Relaxed structures: Fm-3m Ag(111) on Pnma TiSi(110)

10 cells of Ag(111) on 2 of TiSi(110), with [1-21] along [001]; the film is strained by +3.1% and −0.2% in the plane and −0.9% along its normal. The learned potential PET-MAD placed the film on the substrate, for up to three pairs of terminations. DFT then relaxed up to 6 Å on each side of the interface, with the rest of the substrate held and the rest of the film rigid, and the same atoms of each slab alone.

The interface (Ag50Si32Ti32), relaxed in r2SCAN+rVV10:
114
Lattice="4.9881 0 0 0 14.8865 0 0 0 35.84" pbc="T T F"
Ti 1.946 5.649 6.511
Ti 1.946 13.092 6.511
Si 4.44 4.837 6.582
Si 4.44 12.28 6.582
Si 1.782 0.674 6.806
Si 1.782 8.117 6.806
Ti 4.365 7.326 7.461
Ti 4.365 14.769 7.461
Ti 0.637 2.788 7.887
Ti 0.637 10.232 7.887
Si 3.182 2.089 8.057
Si 3.182 9.532 8.057
Si 0.682 5.229 8.57
Si 0.682 12.672 8.57
Ti 3.116 4.489 8.944
Ti 3.116 11.932 8.944
Ti 1.85 7.371 9.389
Ti 1.85 14.814 9.389
Si 4.242 6.614 9.852
Si 4.242 14.057 9.852
Si 1.804 2.362 10.085
Si 1.804 9.805 10.085
Ti 4.354 1.622 10.49
Ti 4.354 9.065 10.49
Ti 0.635 4.475 10.996
Ti 0.635 11.918 10.996
Si 3.214 3.738 11.393
Si 3.214 11.181 11.393
Si 0.722 6.939 11.663
Si 0.722 14.382 11.663
Ti 3.133 6.191 12.08
Ti 3.133 13.634 12.08
Ti 1.855 1.627 12.55
Ti 1.855 9.07 12.55
Si 4.272 0.877 12.967
Si 4.268 8.313 12.971
Si 1.767 11.538 13.241
Si 1.785 4.1 13.262
Ti 4.362 3.359 13.643
Ti 4.346 10.795 13.638
Ti 0.619 13.657 14.145
Ti 0.625 6.211 14.165
Si 3.162 12.929 14.536
Si 3.191 5.475 14.595
Si 0.749 1.23 14.811
Si 0.726 8.664 14.825
Ti 3.155 0.484 15.282
Ti 3.13 7.928 15.29
Ti 1.898 3.371 15.725
Ti 1.864 10.808 15.684
Si 4.303 10.083 16.045
Si 4.342 2.648 16.05
Si 1.794 13.206 16.544
Si 1.761 5.814 16.554
Ti 4.341 12.517 16.693
Ti 4.316 5.07 16.881
Ti 0.661 0.535 17.267
Ti 0.586 8.039 17.313
Si 3.172 7.214 17.867
Si 3.26 14.534 17.859
Si 0.644 3.04 18.041
Si 0.569 10.633 18.04
Ti 3.103 2.15 18.06
Ti 3.008 9.741 18.071
Ag 1.924 5.008 19.375
Ag 4.343 12.438 19.705
Ag 4.501 6.468 19.928
Ag 1.812 13.975 19.941
Ag 4.305 0.566 20.097
Ag 4.274 3.662 20.112
Ag 1.977 7.925 20.07
Ag 4.57 9.392 20.211
Ag 1.921 11.067 20.218
Ag 1.689 2.062 20.282
Ag 0.218 5.039 22.346
Ag 2.714 6.445 22.327
Ag 0.167 13.915 22.31
Ag 2.619 0.532 22.409
Ag 2.632 3.581 22.38
Ag 0.223 7.921 22.42
Ag 2.683 9.452 22.388
Ag 0.142 11.02 22.421
Ag 2.688 12.526 22.378
Ag 0.061 2.044 22.467
Ag 0.937 0.548 24.712
Ag 3.431 2.037 24.712
Ag 0.937 3.525 24.712
Ag 3.431 5.014 24.712
Ag 0.937 6.503 24.712
Ag 3.431 7.991 24.712
Ag 0.937 9.48 24.712
Ag 3.431 10.969 24.712
Ag 0.937 12.457 24.712
Ag 3.431 13.946 24.712
Ag 4.221 0.549 27.024
Ag 1.727 2.038 27.024
Ag 4.221 3.526 27.024
Ag 1.727 5.015 27.024
Ag 4.221 6.504 27.024
Ag 1.727 7.992 27.024
Ag 4.221 9.481 27.024
Ag 1.727 10.97 27.024
Ag 4.221 12.458 27.024
Ag 1.727 13.947 27.024
Ag 2.525 0.549 29.351
Ag 0.031 2.038 29.351
Ag 2.525 3.527 29.351
Ag 0.031 5.015 29.351
Ag 2.525 6.504 29.351
Ag 0.031 7.993 29.351
Ag 2.525 9.481 29.351
Ag 0.031 10.97 29.351
Ag 2.525 12.459 29.351
Ag 0.031 13.947 29.351

The strained slab of Fm-3m Ag(111) alone (Ag50), relaxed in r2SCAN+rVV10:
50
Lattice="4.9881 0 0 0 14.8865 0 0 0 22.4" pbc="T T F"
Ag 4.362 0.56 6.592
Ag 1.868 2.048 6.591
Ag 4.361 3.536 6.591
Ag 1.868 5.026 6.591
Ag 4.362 6.513 6.592
Ag 1.868 8.004 6.591
Ag 4.362 9.492 6.591
Ag 1.868 10.981 6.59
Ag 4.362 12.469 6.591
Ag 1.868 13.958 6.592
Ag 2.649 0.558 8.893
Ag 0.155 2.047 8.893
Ag 2.649 3.536 8.892
Ag 0.155 5.023 8.892
Ag 2.648 6.514 8.893
Ag 0.154 8.001 8.892
Ag 2.649 9.491 8.892
Ag 0.156 10.979 8.892
Ag 2.649 12.466 8.892
Ag 0.155 13.956 8.893
Ag 0.939 0.557 11.204
Ag 3.433 2.046 11.204
Ag 0.939 3.535 11.204
Ag 3.433 5.023 11.204
Ag 0.939 6.512 11.204
Ag 3.433 8 11.204
Ag 0.939 9.489 11.204
Ag 3.433 10.978 11.204
Ag 0.939 12.466 11.204
Ag 3.433 13.955 11.204
Ag 4.223 0.558 13.516
Ag 1.728 2.047 13.516
Ag 4.223 3.536 13.516
Ag 1.728 5.024 13.516
Ag 4.223 6.513 13.516
Ag 1.728 8.001 13.516
Ag 4.223 9.49 13.516
Ag 1.728 10.979 13.516
Ag 4.223 12.467 13.516
Ag 1.728 13.956 13.516
Ag 2.527 0.558 15.843
Ag 0.033 2.047 15.843
Ag 2.527 3.536 15.843
Ag 0.033 5.024 15.843
Ag 2.527 6.513 15.843
Ag 0.033 8.002 15.843
Ag 2.527 9.491 15.843
Ag 0.033 10.979 15.843
Ag 2.527 12.468 15.843
Ag 0.033 13.956 15.843

The interface (Ag50Si32Ti32), relaxed in r2SCAN+rVV10:
114
Lattice="4.9881 0 0 0 14.8865 0 0 0 38.4" pbc="T T F"
Si 1.836 0.611 7.539
Si 1.836 8.054 7.539
Ti 4.349 0.014 8.156
Ti 4.349 7.457 8.156
Si 3.133 2.145 8.74
Ti 0.602 2.746 8.657
Si 3.133 9.588 8.74
Ti 0.602 10.189 8.657
Si 0.633 5.261 9.01
Si 0.633 12.705 9.01
Ti 3.092 4.509 9.668
Ti 3.092 11.953 9.668
Ti 1.853 7.362 10.067
Ti 1.853 14.805 10.067
Si 4.268 6.593 10.487
Si 4.268 14.037 10.487
Si 1.816 2.371 10.791
Si 1.816 9.814 10.791
Ti 4.36 1.622 11.165
Ti 4.36 9.065 11.165
Ti 0.645 4.509 11.606
Ti 0.645 11.952 11.606
Si 3.232 3.751 12.073
Si 3.232 11.195 12.073
Si 0.725 6.955 12.339
Si 0.725 14.399 12.339
Ti 3.129 6.202 12.76
Ti 3.129 13.646 12.76
Ti 1.855 1.627 13.211
Ti 1.855 9.07 13.211
Si 4.266 0.879 13.629
Si 4.266 8.322 13.629
Si 1.772 4.101 13.907
Si 1.772 11.544 13.907
Ti 4.349 3.353 14.325
Ti 4.349 10.796 14.325
Ti 0.641 6.235 14.779
Ti 0.635 13.676 14.795
Si 3.221 5.485 15.176
Si 3.213 12.923 15.213
Si 0.73 1.26 15.494
Si 0.735 8.704 15.483
Ti 3.146 0.497 15.938
Ti 3.155 7.944 15.931
Ti 1.873 3.395 16.395
Ti 1.867 10.836 16.407
Si 4.284 2.618 16.799
Si 4.301 10.071 16.791
Si 1.822 5.894 17.016
Si 1.8 13.347 17.062
Ti 4.399 5.102 17.372
Ti 4.367 12.567 17.467
Ti 0.665 7.947 17.926
Ti 0.629 0.533 17.951
Si 3.228 7.145 18.532
Si 3.16 14.664 18.593
Si 0.66 2.954 18.747
Si 0.655 10.317 18.784
Ti 3.114 2.329 19.05
Ti 3.09 9.631 18.969
Ti 1.867 5.074 19.334
Ti 1.788 12.484 19.374
Si 4.365 4.796 19.833
Si 4.214 11.914 19.892
Ag 0.525 8.948 21.148
Ag 3.002 7.453 21.236
Ag 0.683 14.857 21.342
Ag 0.63 2.831 21.387
Ag 3.186 1.391 21.669
Ag 0.555 6.023 21.692
Ag 3.03 10.403 21.665
Ag 3.143 13.461 21.717
Ag 2.998 4.308 21.791
Ag 0.657 11.958 21.889
Ag 3.906 8.849 23.802
Ag 1.375 1.48 23.86
Ag 3.819 5.958 23.941
Ag 1.393 7.459 23.867
Ag 3.893 2.911 23.986
Ag 1.309 4.431 23.955
Ag 1.37 10.313 23.965
Ag 3.846 11.852 24.022
Ag 1.416 13.447 23.999
Ag 3.938 14.861 23.984
Ag 4.651 1.458 26.268
Ag 2.157 2.947 26.268
Ag 4.651 4.435 26.268
Ag 2.157 5.924 26.268
Ag 4.651 7.413 26.268
Ag 2.157 8.901 26.268
Ag 4.651 10.39 26.268
Ag 2.157 11.879 26.268
Ag 4.651 13.367 26.268
Ag 2.157 14.856 26.268
Ag 2.947 1.459 28.58
Ag 0.453 2.948 28.58
Ag 2.947 4.436 28.58
Ag 0.453 5.925 28.58
Ag 2.947 7.414 28.58
Ag 0.453 8.902 28.58
Ag 2.947 10.391 28.58
Ag 0.453 11.88 28.58
Ag 2.947 13.368 28.58
Ag 0.453 14.857 28.58
Ag 1.251 1.459 30.907
Ag 3.745 2.948 30.907
Ag 1.251 4.437 30.907
Ag 3.745 5.925 30.907
Ag 1.251 7.414 30.907
Ag 3.745 8.903 30.907
Ag 1.251 10.391 30.907
Ag 3.745 11.88 30.907
Ag 1.251 13.369 30.907
Ag 3.745 14.857 30.907
